Relaxed structures: Fm-3m Al(110) on Cmc21 Si2N2O(110)

9 cells of Al(110) on 4 of Si2N2O(110), with [1-1-2] along [001]; the film is strained by +1.0% and −0.5% in the plane and +0.1% along its normal. The learned potential PET-MAD placed the film on the substrate, for up to three pairs of terminations. DFT then relaxed up to 6 Å on each side of the interface, with the rest of the substrate held and the rest of the film rigid, and the same atoms of each slab alone.

The interface (Al81N64O32Si64), relaxed in r2SCAN+rVV10:
241
Lattice="4.8488 0 0 0 20.8696 0 0 0 44.8" pbc="T T F"
N 0.728 2.259 7.285
N 0.728 7.476 7.285
N 0.728 12.693 7.285
N 0.728 17.911 7.285
Si 2.231 2.621 7.701
Si 2.231 7.838 7.701
Si 2.231 13.056 7.701
Si 2.231 18.273 7.701
O 2.815 4.103 7.811
O 2.815 9.321 7.811
O 2.815 14.538 7.811
O 2.815 19.756 7.811
N 3.181 1.462 8.443
N 3.181 6.679 8.443
N 3.181 11.897 8.443
N 3.181 17.114 8.443
Si 0.028 1.683 8.685
Si 0.028 6.901 8.685
Si 0.028 12.118 8.685
Si 0.028 17.335 8.685
Si 2.426 0.007 8.964
Si 2.426 5.224 8.964
Si 2.426 10.442 8.964
Si 2.426 15.659 8.964
N 0.745 0.19 9.252
N 0.745 5.407 9.252
N 0.745 10.624 9.252
N 0.745 15.842 9.252
O 0.22 2.77 9.919
O 0.22 7.987 9.919
O 0.22 13.204 9.919
O 0.22 18.422 9.919
Si 4.846 4.314 10.37
N 3.168 4.71 10.428
Si 4.846 9.531 10.37
N 3.168 9.927 10.428
Si 4.846 14.749 10.37
N 3.168 15.145 10.428
Si 4.846 19.966 10.37
N 3.168 20.362 10.428
N 0.747 4.506 11.909
N 0.747 9.723 11.909
N 0.747 14.941 11.909
N 0.747 20.158 11.909
Si 2.42 4.879 11.972
Si 2.42 10.097 11.972
Si 2.42 15.314 11.972
Si 2.42 20.531 11.972
O 2.679 1.174 12.503
O 2.679 6.391 12.503
O 2.679 11.609 12.503
O 2.679 16.826 12.503
N 3.174 3.775 13.063
N 3.174 8.992 13.063
N 3.174 14.21 13.063
N 3.174 19.427 13.063
Si 4.848 4.005 13.379
Si 4.848 9.223 13.379
Si 4.848 14.44 13.379
Si 4.848 19.658 13.379
Si 2.423 2.328 13.617
Si 2.423 7.545 13.617
Si 2.423 12.763 13.617
Si 2.423 17.98 13.617
N 0.749 2.558 13.933
N 0.749 7.776 13.933
N 0.749 12.993 13.933
N 0.749 18.211 13.933
O 0.255 5.16 14.493
O 0.255 10.377 14.493
O 0.255 15.595 14.493
O 0.255 20.812 14.493
Si 4.848 1.455 15.029
Si 4.848 6.672 15.029
Si 4.848 11.89 15.029
Si 4.848 17.107 15.029
N 3.174 1.84 15.094
N 3.174 7.058 15.094
N 3.174 12.275 15.094
N 3.174 17.493 15.094
N 0.749 1.605 16.571
Si 2.423 1.991 16.636
N 0.749 6.823 16.571
Si 2.423 7.208 16.636
N 0.749 12.04 16.571
Si 2.423 12.426 16.636
N 0.749 17.257 16.571
Si 2.423 17.643 16.636
O 2.679 3.503 17.171
O 2.679 8.721 17.171
O 2.679 13.938 17.171
O 2.679 19.156 17.171
N 3.174 0.887 17.731
N 3.174 6.105 17.731
N 3.174 11.322 17.731
N 3.174 16.539 17.731
Si 4.848 1.118 18.047
Si 4.848 6.335 18.047
Si 4.848 11.553 18.047
Si 4.848 16.77 18.047
Si 2.423 4.658 18.285
Si 2.423 9.875 18.285
Si 2.423 15.093 18.285
Si 2.423 20.31 18.285
N 0.749 4.888 18.601
N 0.749 10.106 18.601
N 0.749 15.323 18.601
N 0.749 20.541 18.601
O 0.255 2.272 19.162
O 0.255 7.489 19.162
O 0.255 12.707 19.162
O 0.255 17.924 19.162
Si 4.822 3.788 19.67
Si 0.021 8.999 19.725
Si 4.845 14.218 19.683
Si 4.844 19.431 19.692
N 3.169 19.775 19.739
N 3.149 4.18 19.775
N 3.19 9.38 19.77
N 3.175 14.607 19.757
N 0.701 3.963 21.2
N 0.754 14.373 21.211
N 0.735 19.609 21.248
Si 2.411 20.018 21.25
Si 2.373 4.342 21.321
N 0.792 9.145 21.294
Si 2.478 9.53 21.33
Si 2.418 14.79 21.293
O 2.55 0.725 21.559
O 2.699 11.061 21.818
O 2.656 16.337 21.763
O 2.706 5.817 21.921
N 3.061 3.192 22.417
N 3.26 8.439 22.436
N 3.159 13.681 22.396
N 3.171 18.999 22.437
Si 4.749 3.422 22.618
Si 4.845 13.877 22.67
Si 0.017 19.144 22.737
Si 2.272 1.703 22.832
Si 0.081 8.627 22.79
Si 2.43 12.205 22.949
Si 2.441 17.468 22.915
N 0.578 1.934 23.106
Si 2.562 6.982 23.062
N 0.727 12.41 23.22
N 0.766 17.705 23.265
N 0.894 7.227 23.39
O 0.221 4.558 23.708
O 0.298 15.062 23.734
O 0.275 9.754 24.048
O 0.421 20.302 23.969
N 2.933 0.89 24.197
Si 4.833 16.549 24.338
Si 4.624 1.025 24.354
Si 0.172 6.015 24.442
Si 4.833 11.416 24.448
N 3.148 11.717 24.424
N 3.195 17.017 24.357
N 3.384 6.573 24.513
Al 1.978 20.449 25.171
Al 2.638 17.981 25.858
Al 2.123 11.735 26.022
Al 0.336 9.338 26.174
Al 1.55 4.836 26.322
Al 3.295 7.168 26.267
Al 0.328 2.318 26.443
Al 3.635 14.074 26.565
Al 0.488 16.36 26.688
Al 2.704 9.464 27.543
Al 2.694 2.422 27.701
Al 4.098 4.775 27.689
Al 0.95 7.125 27.676
Al 4.428 11.666 27.679
Al 1.214 13.906 27.715
Al 1.175 0.056 27.779
Al 4.416 18.706 27.809
Al 2.825 16.291 27.932
Al 3.534 0.124 29.132
Al 1.768 4.763 29.147
Al 0.284 9.38 29.124
Al 1.948 11.656 29.126
Al 0.259 2.404 29.187
Al 3.435 7.099 29.151
Al 1.964 18.666 29.181
Al 3.588 13.961 29.267
Al 0.347 16.33 29.327
Al 1.113 0.116 30.608
Al 2.694 2.431 30.586
Al 4.271 4.758 30.576
Al 1.046 7.059 30.58
Al 2.705 9.385 30.576
Al 4.345 11.66 30.593
Al 1.133 13.977 30.607
Al 4.338 18.678 30.62
Al 2.736 16.346 30.666
Al 3.518 0.11 32.041
Al 0.286 2.429 32.041
Al 1.902 4.748 32.041
Al 3.518 7.067 32.041
Al 0.286 9.386 32.041
Al 1.902 11.704 32.041
Al 3.518 14.023 32.041
Al 0.286 16.342 32.041
Al 1.902 18.661 32.041
Al 1.093 0.11 33.477
Al 2.71 2.428 33.477
Al 4.326 4.747 33.477
Al 1.093 7.066 33.477
Al 2.71 9.385 33.477
Al 4.326 11.704 33.477
Al 1.093 14.023 33.477
Al 2.71 16.341 33.477
Al 4.326 18.66 33.477
Al 3.519 0.109 34.847
Al 0.287 2.428 34.847
Al 1.903 4.747 34.847
Al 3.519 7.066 34.847
Al 0.287 9.385 34.847
Al 1.903 11.703 34.847
Al 3.519 14.022 34.847
Al 0.287 16.341 34.847
Al 1.903 18.66 34.847
Al 1.091 0.103 36.312
Al 2.707 2.422 36.312
Al 4.323 4.741 36.312
Al 1.091 7.059 36.312
Al 2.707 9.378 36.312
Al 4.323 11.697 36.312
Al 1.091 14.016 36.312
Al 2.707 16.335 36.312
Al 4.323 18.654 36.312
Al 3.515 0.103 37.624
Al 0.282 2.422 37.624
Al 1.899 4.741 37.624
Al 3.515 7.059 37.624
Al 0.282 9.378 37.624
Al 1.899 11.697 37.624
Al 3.515 14.016 37.624
Al 0.282 16.335 37.624
Al 1.899 18.654 37.624

The strained slab of Fm-3m Al(110) alone (Al81), relaxed in r2SCAN+rVV10:
81
Lattice="4.8488 0 0 0 20.8696 0 0 0 25.6" pbc="T T F"
Al 3.533 0.084 7.106
Al 0.3 2.403 7.105
Al 1.916 4.722 7.106
Al 3.533 7.041 7.106
Al 0.3 9.36 7.105
Al 1.916 11.679 7.106
Al 3.532 13.997 7.106
Al 0.3 16.316 7.105
Al 1.916 18.635 7.105
Al 1.108 0.084 8.455
Al 2.724 2.403 8.455
Al 4.34 4.722 8.455
Al 1.108 7.041 8.455
Al 2.724 9.36 8.455
Al 4.34 11.678 8.455
Al 1.108 13.997 8.455
Al 2.724 16.316 8.455
Al 4.34 18.635 8.455
Al 3.532 0.084 9.918
Al 0.3 2.403 9.918
Al 1.916 4.722 9.918
Al 3.532 7.041 9.918
Al 0.3 9.36 9.918
Al 1.916 11.678 9.918
Al 3.532 13.997 9.918
Al 0.3 16.316 9.918
Al 1.916 18.635 9.918
Al 1.107 0.084 11.33
Al 2.724 2.402 11.33
Al 4.34 4.721 11.33
Al 1.107 7.04 11.33
Al 2.724 9.359 11.33
Al 4.34 11.678 11.33
Al 1.107 13.997 11.33
Al 2.724 16.316 11.33
Al 4.34 18.634 11.33
Al 3.531 0.083 12.794
Al 0.299 2.402 12.794
Al 1.915 4.721 12.794
Al 3.531 7.04 12.794
Al 0.299 9.359 12.794
Al 1.915 11.678 12.794
Al 3.531 13.996 12.794
Al 0.299 16.315 12.794
Al 1.915 18.634 12.794
Al 1.107 0.083 14.229
Al 2.723 2.401 14.229
Al 4.339 4.72 14.229
Al 1.107 7.039 14.229
Al 2.723 9.358 14.229
Al 4.339 11.677 14.229
Al 1.107 13.996 14.229
Al 2.723 16.314 14.229
Al 4.339 18.633 14.229
Al 3.533 0.082 15.6
Al 0.3 2.401 15.6
Al 1.916 4.72 15.6
Al 3.533 7.039 15.6
Al 0.3 9.358 15.6
Al 1.916 11.677 15.6
Al 3.533 13.995 15.6
Al 0.3 16.314 15.6
Al 1.916 18.633 15.6
Al 1.104 0.076 17.065
Al 2.72 2.395 17.065
Al 4.337 4.714 17.065
Al 1.104 7.033 17.065
Al 2.72 9.351 17.065
Al 4.337 11.67 17.065
Al 1.104 13.989 17.065
Al 2.72 16.308 17.065
Al 4.337 18.627 17.065
Al 3.528 0.076 18.378
Al 0.296 2.395 18.378
Al 1.912 4.714 18.378
Al 3.528 7.033 18.378
Al 0.296 9.351 18.378
Al 1.912 11.67 18.378
Al 3.528 13.989 18.378
Al 0.296 16.308 18.378
Al 1.912 18.627 18.378
